Relaxed point defects in CaGa2O4 (Pnma)

Each is one defect in a periodic cell, named by the atoms that it adds and removes. Nearby atoms may have rearranged, and its site needn't be the most stable one. Unless it was free, the lattice is the bulk crystal's, which may come from another functional.

One interstitial O atom (Ca16Ga32O65), loosely relaxed in HSE06:
113
Lattice="-9.1143 -5.9678 0 9.1143 -5.9678 0 0 -5.9678 10.5643" pbc="T T T"
O 1.097 -9.71 0.25
O -8.077 -6.729 0.199
O 1.097 -6.703 0.25
O 1.037 -3.715 0.199
O 3.823 -9.697 0.781
O -5.217 -6.665 0.821
O 3.823 -6.714 0.781
O 3.898 -3.777 0.821
Ga -0.725 -9.697 1.133
Ga -0.725 -6.712 1.133
Ga 8.363 -6.698 1.128
Ga -0.751 -3.744 1.128
Ga -3.899 -8.205 1.213
Ga 5.152 -8.205 1.189
Ga -3.936 -5.211 1.233
Ga 5.179 -5.232 1.233
Ca -6.86 -8.205 1.515
Ca 2.226 -11.199 1.637
Ca 2.226 -5.212 1.637
Ca 2.218 -8.205 1.661
O 6.426 -6.716 1.731
O -2.689 -3.726 1.731
O -2.648 -9.703 1.76
O -2.648 -6.705 1.76
O -0.21 -11.191 2.305
O -0.204 -8.205 2.311
O -0.211 -5.218 2.305
O -0.231 -2.237 2.276
O -4.773 -8.205 3.012
O 4.325 -8.205 3.003
O -4.779 -5.206 3.03
O 4.335 -5.236 3.03
O 1.879 -12.683 3.576
O 1.873 -9.699 3.617
O 1.873 -6.711 3.617
O 1.879 -3.725 3.576
Ca -2.334 -11.189 3.688
Ca -2.334 -8.204 3.682
Ca 6.779 -8.205 3.668
Ca -2.334 -5.221 3.688
Ga 0.602 -11.199 4.109
Ga -8.497 -8.205 4.083
Ga 0.593 -8.205 4.127
Ga 0.602 -5.21 4.109
Ga -5.298 -9.692 4.182
Ga 3.826 -9.693 4.186
Ga -5.298 -6.718 4.182
Ga 3.827 -6.718 4.187
O -0.736 -12.69 4.514
O -0.743 -9.705 4.53
O -0.743 -6.705 4.53
O -0.736 -3.719 4.513
O -3.484 -9.696 5.067
O 5.628 -9.687 5.074
O -3.485 -6.713 5.066
O 5.628 -6.723 5.074
O -5.62 -11.173 5.522
O 3.494 -11.206 5.522
O -5.631 -8.205 5.529
O 3.488 -8.206 5.52
O 0.751 -14.173 6.041
O 0.734 -11.211 6.047
O 0.734 -5.2 6.047
O 0.71 -8.206 6.061
Ga -3.815 -11.192 6.395
Ga 5.3 -11.186 6.395
Ga -3.824 -8.205 6.392
Ga 5.307 -8.205 6.408
Ga -0.585 -12.691 6.451
Ga -0.635 -9.707 6.462
Ga 8.529 -9.689 6.451
Ga -0.635 -6.704 6.462
Ca 2.322 -9.744 6.827
Ca 2.322 -6.667 6.828
Ca 2.346 -12.689 6.93
Ca -6.768 -9.69 6.929
O -1.849 -14.173 6.989
O -1.89 -11.218 6.958
O -1.904 -8.206 6.971
O -1.89 -5.194 6.958
O -4.323 -12.691 7.6
O 4.782 -12.675 7.587
O -4.332 -9.703 7.587
O 4.792 -9.687 7.599
O 0.253 -15.663 8.289
O 0.254 -12.685 8.289
O 0.045 -9.761 8.288
O 0.045 -6.652 8.288
O 2.105 -8.205 8.436
O 2.69 -14.174 8.878
Ca -2.135 -12.687 8.945
O -6.404 -11.203 8.889
O 2.711 -11.175 8.888
Ca -2.251 -9.708 8.924
Ca 6.979 -9.691 8.945
Ca -2.251 -6.702 8.924
Ga 3.95 -12.697 9.409
Ga -4.992 -12.574 9.438
Ga 4.121 -9.803 9.437
Ga -5.164 -9.681 9.41
Ga 0.486 -8.206 9.432
Ga 0.768 -14.174 9.49
Ga -8.375 -11.198 9.472
Ga 0.739 -11.182 9.472
O 3.066 -8.205 9.458
O -3.761 -11.154 9.833
O 5.353 -11.222 9.833
O -3.835 -8.205 9.811
O -3.648 -14.172 9.88
O -1.013 -14.173 10.362
O -1.076 -11.203 10.372
O 8.038 -11.175 10.372
O -1.173 -8.205 10.366

One interstitial O atom (Ca16Ga32O65, charge -1, atomic moments summing to 0.9 μB), relaxed in HSE06:
113
Lattice="-9.1143 -5.9678 0 9.1143 -5.9678 0 0 -5.9678 10.5643" pbc="T T T"
O 1.045 -9.677 0.203
O -8.087 -6.712 0.153
O 1.065 -6.712 0.219
O 1.045 -3.748 0.204
O 3.812 -9.678 0.738
O -5.294 -6.712 0.734
O 3.787 -6.712 0.742
O 3.812 -3.747 0.738
Ga -0.791 -9.682 1.072
Ga -0.753 -6.711 1.089
Ga 8.361 -6.712 1.112
Ga -0.791 -3.741 1.072
Ga -3.971 -8.199 1.171
Ga 5.13 -8.201 1.162
Ga -3.971 -5.226 1.171
Ga 5.13 -5.224 1.162
Ca 2.226 -11.149 1.491
Ca -6.888 -8.243 1.491
Ca 2.196 -8.203 1.628
Ca 2.195 -5.222 1.628
O -2.741 -9.669 1.674
O -2.704 -6.712 1.699
O 6.374 -6.712 1.669
O -2.742 -3.755 1.675
O -0.419 -11.121 2.251
O -0.248 -8.194 2.267
O -0.248 -5.229 2.267
O -0.419 -2.302 2.252
O -7.728 -6.712 2.761
O -4.821 -8.192 3
O 4.296 -8.208 2.985
O -4.822 -5.232 3.001
O 4.296 -5.216 2.985
Ca -2.337 -11.187 3.628
O 1.857 -9.721 3.568
Ca -2.342 -8.211 3.639
Ca 6.777 -8.204 3.628
O 1.852 -6.712 3.569
Ca -2.342 -5.212 3.639
O 1.857 -3.702 3.568
Ga 0.629 -11.233 4.067
Ga -8.485 -8.157 4.067
Ga 0.58 -8.22 4.091
Ga 0.579 -5.202 4.091
Ga -5.3 -9.692 4.188
Ga 3.814 -9.7 4.189
Ga -5.225 -6.712 4.22
Ga 3.806 -6.712 4.167
O -0.728 -12.679 4.51
O -0.741 -9.684 4.499
O -0.751 -6.712 4.504
O -0.741 -3.739 4.499
O 2.04 -12.679 4.558
O -3.451 -9.723 5.031
O 5.663 -9.667 5.031
O -3.464 -6.711 5.048
O 5.63 -6.711 5.03
O -5.628 -11.198 5.506
O 3.486 -8.194 5.506
O 3.583 -11.082 5.602
O -5.532 -8.31 5.601
O 0.747 -8.196 6.027
O 0.747 -5.228 6.027
O 0.692 -14.224 6.079
O 0.692 -11.135 6.079
Ga -0.578 -12.68 6.45
Ga -3.801 -11.194 6.365
Ga 5.331 -11.161 6.405
Ga -0.594 -9.706 6.435
Ga 8.52 -9.686 6.434
Ga -3.784 -8.229 6.405
Ga 5.313 -8.197 6.364
Ga -0.585 -6.713 6.433
Ca 2.35 -12.679 6.843
Ca -6.782 -9.705 6.917
Ca 2.333 -9.687 6.917
Ca 2.343 -6.712 6.899
O -1.877 -14.159 6.977
O -1.877 -11.2 6.978
O -1.859 -8.211 6.963
O -1.858 -5.214 6.964
O -4.327 -12.679 7.553
O 4.825 -12.679 7.569
O -4.279 -9.727 7.586
O 4.836 -9.664 7.586
O 0.225 -6.713 8.233
O 0.221 -15.67 8.273
O 0.236 -12.68 8.276
O 0.221 -9.69 8.273
O 2.694 -14.175 8.843
O 2.694 -11.184 8.843
Ca -2.22 -12.68 8.908
O -6.427 -11.187 8.864
Ca -2.219 -9.704 8.911
Ca 6.895 -9.688 8.911
O 2.687 -8.205 8.864
Ca -2.223 -6.712 8.922
Ga 0.744 -14.171 9.443
Ga -5.142 -12.68 9.363
Ga 3.956 -12.68 9.362
Ga -8.411 -11.19 9.426
Ga 0.744 -11.189 9.443
Ga -5.141 -9.694 9.367
Ga 3.973 -9.698 9.368
Ga 0.703 -8.203 9.426
O -3.817 -14.166 9.796
O -3.817 -11.193 9.796
O 5.292 -11.19 9.787
O -3.823 -8.201 9.787
O -1.091 -14.161 10.317
O -1.091 -11.197 10.317
O 8.014 -11.183 10.287
O -1.1 -8.209 10.287

One interstitial O atom (Ca16Ga32O65, charge -2), loosely relaxed in HSE06:
113
Lattice="-9.1143 -5.9678 0 9.1143 -5.9678 0 0 -5.9678 10.5643" pbc="T T T"
O 1.128 -9.738 0.222
O -8.018 -6.714 0.225
O 1.068 -6.714 0.201
O 1.128 -3.688 0.222
O -2.475 -6.708 0.527
O -5.245 -6.713 0.745
O 3.802 -6.715 0.747
O 3.814 -9.652 0.752
O 3.808 -3.783 0.751
Ga -0.707 -6.715 1.028
Ga -0.723 -9.698 1.056
Ga 8.38 -6.715 1.086
Ga -0.723 -3.732 1.055
Ga 5.131 -8.24 1.164
Ga -3.77 -8.055 1.203
Ga -3.778 -5.365 1.199
Ga 5.129 -5.185 1.165
Ca 2.279 -11.187 1.612
Ca -6.833 -8.21 1.609
Ca 2.213 -8.212 1.609
Ca 2.211 -5.218 1.609
O -2.682 -9.665 1.684
O 6.414 -6.713 1.686
O -2.682 -3.762 1.683
O -0.263 -8.193 2.244
O -0.263 -5.237 2.242
O -0.257 -11.185 2.266
O -0.257 -2.245 2.267
O -3.247 -6.72 2.606
O -5.003 -8.314 3.013
O 4.318 -8.19 2.995
O 4.318 -5.238 2.996
O -4.997 -5.114 3.012
O 1.83 -12.682 3.577
Ca -2.347 -11.19 3.622
O 1.815 -9.659 3.582
Ca 6.767 -8.207 3.622
O 1.859 -6.715 3.556
O 1.814 -3.772 3.583
Ca -2.335 -8.232 3.781
Ca -2.338 -5.199 3.774
Ga 0.599 -11.198 4.077
Ga -8.515 -8.201 4.076
Ga 0.587 -8.201 4.077
Ga -5.198 -6.714 4.072
Ga 0.584 -5.228 4.077
Ga -5.346 -9.72 4.195
Ga 3.769 -9.676 4.195
Ga 3.818 -6.714 4.162
O -0.757 -12.683 4.508
O -0.733 -9.717 4.518
O -0.729 -6.714 4.525
O -0.735 -3.714 4.518
O 5.636 -6.714 5.037
O -3.499 -9.729 5.058
O 5.616 -9.669 5.058
O -3.51 -6.714 5.176
O -5.638 -11.206 5.508
O 3.476 -11.171 5.543
O -5.638 -8.223 5.543
O 3.476 -8.19 5.508
O 0.751 -14.173 6.02
O 0.751 -11.192 6.02
O 0.753 -8.197 6.016
O 0.752 -5.232 6.017
Ga -0.577 -12.683 6.444
Ga -3.798 -11.19 6.374
Ga 5.258 -11.191 6.411
Ga -0.565 -9.699 6.448
Ga 8.547 -9.699 6.448
Ga -3.857 -8.206 6.411
Ga 5.317 -8.207 6.374
Ga -0.573 -6.715 6.462
Ca 2.36 -12.682 6.865
Ca -6.76 -9.708 6.913
Ca 2.355 -9.688 6.913
Ca 2.35 -6.715 6.916
O -1.843 -14.181 6.964
O -1.843 -11.183 6.964
O -1.852 -8.209 6.965
O -1.853 -5.22 6.966
O -4.301 -12.683 7.535
O -4.321 -9.693 7.548
O 4.793 -9.704 7.549
O 4.781 -12.682 7.61
O 0.31 -15.706 8.219
O 0.285 -12.682 8.237
O 0.312 -9.657 8.217
O 0.25 -6.714 8.263
O 2.704 -14.182 8.85
O -6.421 -11.208 8.836
O 2.704 -11.183 8.848
O 2.694 -8.188 8.838
Ca -2.171 -12.68 8.942
Ca -2.221 -9.683 8.9
Ca 6.894 -9.712 8.901
Ca -2.202 -6.714 8.928
Ga 0.787 -14.203 9.405
Ga -5.095 -12.681 9.375
Ga 3.98 -12.681 9.391
Ga 0.788 -11.159 9.404
Ga -5.144 -9.71 9.406
Ga 3.971 -9.686 9.407
Ga -8.338 -11.198 9.457
Ga 0.776 -8.197 9.456
O -3.864 -14.241 9.729
O -3.865 -11.121 9.724
O 5.321 -11.204 9.794
O -3.794 -8.192 9.793
O -0.946 -14.334 10.187
O -0.944 -11.027 10.182
O 8.063 -11.212 10.307
O -1.052 -8.184 10.307

Ca in place of one Ga atom (Ca17Ga31O64, charge -1), loosely relaxed in r2SCAN:
112
Lattice="-9.1143 -5.9678 0 9.1143 -5.9678 0 0 -5.9678 10.5643" pbc="T T T"
O 1.071 -9.695 0.215
O -8.043 -6.713 0.217
O 1.063 -6.704 0.236
O 1.063 -3.736 0.238
O 3.817 -9.692 0.761
O -5.299 -6.717 0.761
O 3.815 -6.702 0.76
O 3.814 -3.74 0.759
Ga -0.768 -9.702 1.078
Ga -0.752 -6.714 1.102
Ga 8.347 -6.709 1.081
Ga -0.752 -3.728 1.103
Ga -3.957 -8.213 1.175
Ga 5.159 -8.197 1.176
Ga -3.966 -5.222 1.177
Ga 5.154 -5.221 1.187
Ca 2.205 -11.187 1.615
Ca -6.892 -8.231 1.607
Ca 2.223 -8.179 1.607
Ca 2.209 -5.22 1.64
O -2.7 -9.698 1.68
O -2.694 -6.709 1.688
O 6.414 -6.711 1.681
O -2.693 -3.734 1.688
O -0.321 -11.188 2.184
O -0.252 -8.2 2.278
O -0.246 -5.221 2.286
O -0.251 -2.243 2.279
O -4.726 -8.239 2.991
O 4.389 -8.169 2.992
O -4.781 -5.221 2.987
O 4.328 -5.221 2.997
O 2.006 -9.48 3.457
O -7.11 -6.928 3.457
Ca -2.346 -8.201 3.645
Ca 6.769 -8.209 3.646
O 1.871 -6.68 3.581
Ca -2.338 -5.221 3.641
O 1.871 -3.762 3.581
Ca -2.27 -11.188 3.667
Ga 3.825 -9.661 4.148
Ga -8.519 -8.216 4.092
Ga 0.594 -8.194 4.092
Ga -5.291 -6.748 4.148
Ga 0.597 -5.22 4.107
Ca 0.775 -11.188 4.162
Ga -5.297 -9.705 4.18
Ga 3.817 -6.705 4.18
O -0.74 -6.695 4.518
O -0.741 -3.748 4.519
O -0.799 -12.799 4.578
O -0.801 -9.579 4.579
O -3.493 -6.703 5.05
O -3.486 -9.704 5.06
O 5.622 -9.708 5.051
O 5.628 -6.706 5.061
O -5.63 -11.188 5.523
O 3.416 -11.188 5.466
O -5.618 -8.214 5.518
O 3.497 -8.195 5.519
O 0.765 -14.185 6.056
O 0.766 -8.193 6.056
O 0.75 -5.222 6.055
O 0.702 -11.188 6.338
Ga -3.808 -11.188 6.386
Ga 5.283 -11.19 6.364
Ga -3.809 -8.209 6.381
Ga 5.306 -8.2 6.382
Ga -0.598 -12.685 6.487
Ga -0.598 -9.691 6.487
Ga 8.53 -9.697 6.456
Ga -0.585 -6.714 6.456
Ca 2.339 -12.689 6.945
Ca -6.766 -9.698 6.917
Ca 2.339 -9.688 6.946
Ca 2.348 -6.712 6.916
O -1.876 -14.19 7.005
O -1.899 -11.189 7.016
O -1.878 -8.187 7.005
O -1.871 -5.222 6.973
O -4.328 -12.684 7.576
O 4.775 -12.672 7.559
O -4.328 -9.693 7.576
O 4.776 -9.706 7.559
O 0.244 -15.664 8.268
O 0.198 -12.718 8.329
O 0.198 -9.657 8.329
O 0.244 -6.714 8.269
O 2.692 -14.169 8.875
Ca -2.22 -12.684 8.937
O -6.422 -11.189 8.868
O 2.681 -11.189 8.874
Ca -2.22 -9.694 8.937
Ca 6.895 -9.699 8.911
O 2.691 -8.207 8.875
Ca -2.22 -6.712 8.911
Ga -5.15 -12.682 9.386
Ga 3.966 -12.674 9.389
Ga -8.378 -11.189 9.448
Ga -5.15 -9.694 9.386
Ga 3.966 -9.701 9.388
Ga 0.738 -14.182 9.474
Ga 0.727 -11.188 9.458
Ga 0.738 -8.195 9.476
O -3.818 -14.179 9.795
O -3.819 -11.189 9.8
O 5.295 -11.188 9.793
O -3.818 -8.198 9.795
O -1.088 -14.182 10.334
O -1.088 -11.189 10.336
O 8.03 -11.191 10.261
O -1.088 -8.196 10.335

Ca in place of one Ga atom (Ca17Ga31O64, charge +1), loosely relaxed in r2SCAN:
112
Lattice="-9.1143 -5.9678 0 9.1143 -5.9678 0 0 -5.9678 10.5643" pbc="T T T"
O 1.074 -6.683 0.216
O 1.043 -9.7 0.255
O -8.092 -6.678 0.302
O 1.061 -3.719 0.264
O 3.828 -9.685 0.762
O -5.301 -6.717 0.758
O 3.847 -6.687 0.77
O 3.818 -3.74 0.754
Ga 8.272 -6.818 1.009
Ga -0.803 -9.567 1.057
Ga -0.753 -6.652 1.077
Ga -0.745 -3.733 1.111
Ga -3.967 -8.197 1.151
Ga 5.165 -8.195 1.186
Ga -3.947 -5.217 1.176
Ga 5.159 -5.195 1.171
Ca 2.248 -8.156 1.546
Ca 2.272 -11.166 1.626
Ca -6.876 -8.236 1.608
Ca 2.219 -5.214 1.643
O -2.71 -9.663 1.65
O -2.693 -6.696 1.678
O 6.453 -6.687 1.704
O -2.683 -3.719 1.684
O -0.213 -8.085 2.215
O -0.245 -5.195 2.295
O -0.279 -2.202 2.28
O -0.407 -10.691 2.633
O -4.71 -8.248 2.989
O 4.419 -8.156 3
O -4.771 -5.222 2.987
O 4.343 -5.217 3.003
O 2.034 -9.462 3.405
O -7.089 -6.962 3.423
Ca -2.369 -8.201 3.583
O 1.892 -6.657 3.576
Ca -2.338 -5.229 3.644
O 1.866 -3.757 3.585
Ca -2.421 -11.286 3.69
Ca 6.786 -8.232 3.683
O -0.695 -9.862 3.883
Ga 0.67 -8.144 3.968
Ga 3.839 -9.652 4.133
Ga -8.512 -8.219 4.1
Ga -5.27 -6.764 4.141
Ga 0.597 -5.21 4.102
Ga -5.3 -9.704 4.179
Ga 3.815 -6.709 4.186
Ca 1.027 -11.237 4.318
O -0.741 -6.75 4.489
O -0.736 -3.756 4.53
O -0.754 -12.773 4.572
O -3.418 -9.705 5.07
O 5.601 -9.725 5.065
O -3.491 -6.708 5.056
O 5.615 -6.738 5.098
O 3.358 -11.206 5.444
O -5.621 -11.186 5.522
O -5.607 -8.232 5.513
O 3.459 -8.202 5.519
O 0.617 -8.393 5.912
O 0.77 -14.2 6.069
O 0.737 -5.274 6.05
Ga -3.824 -11.19 6.408
O 0.652 -11.171 6.402
Ga 5.281 -11.201 6.368
Ga -3.813 -8.221 6.377
Ga 5.285 -8.213 6.397
Ga -0.612 -6.739 6.424
Ga -0.608 -12.725 6.484
Ga 8.525 -9.718 6.466
Ga -0.58 -9.74 6.702
Ca -6.771 -9.718 6.916
Ca 2.33 -6.732 6.915
O -1.884 -14.207 7.003
Ca 2.345 -12.716 6.984
O -1.9 -11.179 7.013
Ca 2.366 -9.698 6.967
O -1.862 -8.232 6.99
O -1.87 -5.246 6.974
O -4.35 -12.686 7.579
O 4.778 -12.683 7.557
O -4.335 -9.694 7.583
O 4.759 -9.719 7.557
O 0.215 -15.695 8.295
O 0.196 -12.723 8.322
O 0.24 -6.734 8.278
O 0.235 -9.655 8.394
O 2.686 -14.179 8.893
Ca -2.227 -12.679 8.925
O -6.441 -11.196 8.883
O 2.694 -11.19 8.878
Ca 6.893 -9.702 8.918
O 2.678 -8.198 8.889
Ca -2.223 -6.708 8.887
Ca -2.268 -9.701 8.991
Ga -5.151 -12.68 9.386
Ga 3.979 -12.671 9.399
Ga -5.162 -9.694 9.389
Ga 3.97 -9.701 9.392
Ga 0.733 -14.178 9.463
Ga -8.37 -11.187 9.482
Ga 0.749 -11.201 9.474
Ga 0.762 -8.192 9.506
O -3.823 -14.18 9.776
O -3.829 -11.19 9.8
O 5.318 -11.189 9.785
O -3.814 -8.185 9.802
O -1.095 -14.15 10.299
O -1.085 -11.177 10.333
O -1.096 -8.214 10.304
O 8.045 -11.193 10.447

Ca in place of one Ga atom (Ca17Ga31O64, charge +3), loosely relaxed in r2SCAN:
112
Lattice="-9.1143 -5.9678 0 9.1143 -5.9678 0 0 -5.9678 10.5643" pbc="T T T"
O 1.05 -9.678 0.222
O -8.055 -6.71 0.23
O 1.046 -6.699 0.189
O 1.054 -3.719 0.192
O 3.829 -9.689 0.802
O -5.315 -6.711 0.792
O 3.806 -6.684 0.788
O 3.787 -3.726 0.769
Ga -0.798 -9.68 1.033
Ga 8.317 -6.703 1.041
Ga -3.966 -8.208 1.149
Ga -0.756 -6.7 1.103
Ga -0.747 -3.715 1.113
Ga 5.159 -8.182 1.181
Ga -3.963 -5.216 1.188
Ga 5.135 -5.206 1.185
Ca 2.217 -11.135 1.539
Ca -6.919 -8.231 1.579
Ca 2.204 -8.16 1.584
Ca 2.196 -5.209 1.631
O -2.72 -9.674 1.665
O -2.708 -6.699 1.702
O 6.408 -6.711 1.678
O -2.686 -3.72 1.709
O -0.405 -11.183 2.112
O -0.262 -8.202 2.295
O -0.234 -5.2 2.286
O -0.201 -2.19 2.322
O -4.776 -8.25 2.968
O 4.395 -8.13 2.994
O -4.823 -5.233 3.038
O 4.319 -5.196 3.011
O 1.971 -9.485 3.469
Ca -2.432 -11.185 3.648
Ca -2.322 -8.196 3.616
O 1.87 -6.644 3.579
Ca -2.325 -5.203 3.616
O 1.842 -3.679 3.606
Ca 6.726 -8.195 3.653
O 2.044 -12.668 3.858
Ca 0.446 -10.987 3.973
Ga 3.796 -9.577 4.06
Ga 0.619 -8.1 4.1
Ga -5.031 -6.816 4.112
Ga 0.593 -5.209 4.104
Ga -5.322 -9.705 4.206
Ga -8.644 -8.312 4.163
Ga 3.795 -6.677 4.186
O -0.737 -6.676 4.534
O -0.765 -12.747 4.641
O -0.812 -3.754 4.559
O -0.878 -9.531 4.677
O 5.49 -9.799 5.078
O -3.499 -9.683 5.073
O -3.442 -6.657 5.102
O 5.62 -6.722 5.078
O 1.938 -12.004 5.157
O -5.639 -11.18 5.523
O 3.147 -11.234 5.455
O -5.586 -8.17 5.517
O 3.459 -8.199 5.508
O 0.734 -14.216 6.079
O 0.757 -8.21 6.054
O 0.754 -5.212 6.051
Ga -3.821 -11.19 6.39
Ga -3.826 -8.227 6.424
Ga 5.237 -8.207 6.396
Ga -0.755 -12.852 6.514
Ga 5.466 -11.191 6.478
Ga 8.552 -9.734 6.504
Ga -0.775 -9.51 6.535
Ga -0.557 -6.68 6.471
Ca -6.755 -9.73 6.928
Ca 2.352 -6.691 6.931
O -1.945 -14.247 7.016
O -1.809 -11.185 6.956
Ca 2.359 -9.6 7.028
O -1.824 -5.217 7.029
O -1.928 -8.123 7.061
Ca 2.411 -12.847 7.161
O 4.725 -9.739 7.545
O -4.33 -12.674 7.581
O 4.773 -12.651 7.563
O -4.317 -9.709 7.595
O 0.255 -12.639 8.173
O 0.255 -9.738 8.175
O 0.255 -15.648 8.277
O 0.253 -6.727 8.262
O 2.701 -14.194 8.941
O -6.434 -11.187 8.89
O 2.669 -11.194 8.866
Ca 6.879 -9.684 8.944
O 2.681 -8.206 8.877
Ca -2.22 -6.711 8.95
Ca -2.262 -12.666 8.965
Ca -2.257 -9.701 8.995
Ga -5.174 -12.675 9.402
Ga 3.993 -12.662 9.446
Ga -5.16 -9.705 9.417
Ga 3.953 -9.71 9.412
Ga 0.729 -14.178 9.473
Ga -8.389 -11.186 9.453
Ga 0.721 -11.185 9.459
Ga 0.741 -8.191 9.457
O -3.847 -14.172 9.784
O -3.836 -11.19 9.819
O 5.284 -11.177 9.8
O -3.827 -8.193 9.809
O 8.019 -11.18 10.222
O -1.091 -14.145 10.31
O -1.083 -11.182 10.328
O -1.073 -8.216 10.332

Ca in place of one Ga atom (Ca17Ga31O64, atomic moments summing to 0.9 μB), loosely relaxed in r2SCAN:
112
Lattice="-9.1143 -5.9678 0 9.1143 -5.9678 0 0 -5.9678 10.5643" pbc="T T T"
O 1.072 -9.695 0.218
O -8.043 -6.717 0.219
O 1.066 -6.709 0.227
O 1.067 -3.734 0.229
O 3.818 -9.692 0.762
O -5.297 -6.72 0.762
O 3.819 -6.702 0.763
O 3.818 -3.741 0.763
Ga -0.762 -9.695 1.079
Ga -0.752 -6.712 1.104
Ga 8.353 -6.718 1.082
Ga -0.752 -3.732 1.105
Ga -3.956 -8.212 1.176
Ga 5.158 -8.2 1.176
Ga -3.966 -5.223 1.18
Ga 5.158 -5.222 1.185
Ca 2.216 -11.19 1.616
Ca -6.886 -8.232 1.613
Ca 2.229 -8.179 1.612
Ca 2.218 -5.223 1.646
O -2.691 -9.698 1.677
O -2.69 -6.71 1.686
O 6.423 -6.714 1.678
O -2.691 -3.735 1.686
O -0.304 -11.19 2.19
O -0.252 -8.201 2.278
O -0.24 -5.222 2.285
O -0.252 -2.244 2.279
O -4.724 -8.241 2.993
O 4.39 -8.171 2.993
O -4.784 -5.221 2.991
O 4.337 -5.222 2.998
O 1.996 -9.487 3.465
O -7.119 -6.924 3.464
Ca -2.347 -8.2 3.644
Ca 6.767 -8.212 3.644
O 1.872 -6.681 3.583
Ca -2.339 -5.222 3.641
O 1.873 -3.763 3.583
Ca -2.293 -11.191 3.662
Ga 3.822 -9.661 4.144
Ga -8.513 -8.224 4.091
Ga 0.6 -8.188 4.091
Ga -5.294 -6.75 4.144
Ga 0.6 -5.221 4.106
Ca 0.761 -11.189 4.169
Ga -5.295 -9.706 4.179
Ga 3.818 -6.706 4.178
O -0.737 -6.7 4.522
O -0.738 -3.744 4.522
O -0.797 -12.787 4.585
O -0.797 -9.594 4.58
O -3.479 -9.704 5.064
O 5.612 -9.716 5.057
O -3.502 -6.697 5.056
O 5.636 -6.709 5.065
O -5.627 -11.19 5.518
O 3.381 -11.189 5.464
O -5.62 -8.218 5.516
O 3.495 -8.192 5.516
O 0.757 -14.172 6.062
O 0.759 -8.206 6.061
O 0.753 -5.222 6.055
Ga -3.81 -11.189 6.386
O 0.701 -11.188 6.39
Ga 5.293 -11.191 6.372
Ga -3.817 -8.21 6.381
Ga 5.298 -8.201 6.382
Ga -0.65 -12.734 6.482
Ga 8.53 -9.708 6.458
Ga -0.65 -9.644 6.477
Ga -0.584 -6.707 6.459
Ca -6.765 -9.704 6.912
Ca 2.35 -6.707 6.912
O -1.887 -14.204 7.013
Ca 2.374 -12.714 6.956
O -1.882 -11.189 7.006
Ca 2.375 -9.664 6.955
O -1.887 -8.177 7.013
O -1.867 -5.223 6.978
O -4.325 -12.683 7.577
O 4.771 -12.672 7.559
O -4.325 -9.697 7.577
O 4.772 -9.709 7.558
O 0.246 -15.662 8.269
O 0.21 -12.694 8.306
O 0.208 -9.684 8.305
O 0.247 -6.719 8.269
O 2.692 -14.171 8.874
Ca -2.234 -12.68 8.945
O -6.424 -11.189 8.867
O 2.681 -11.189 8.87
Ca -2.235 -9.699 8.945
Ca 6.897 -9.702 8.919
O 2.691 -8.209 8.875
Ca -2.218 -6.711 8.918
Ga -5.151 -12.681 9.388
Ga 3.972 -12.675 9.396
Ga -8.371 -11.191 9.449
Ga -5.151 -9.697 9.388
Ga 3.973 -9.702 9.396
Ga 0.754 -14.188 9.474
Ga 0.743 -11.189 9.48
Ga 0.754 -8.192 9.476
O -3.817 -14.181 9.795
O -3.82 -11.19 9.801
O 5.298 -11.189 9.793
O -3.817 -8.197 9.795
O -1.075 -14.17 10.318
O -1.079 -11.189 10.331
O 8.04 -11.192 10.277
O -1.075 -8.21 10.319
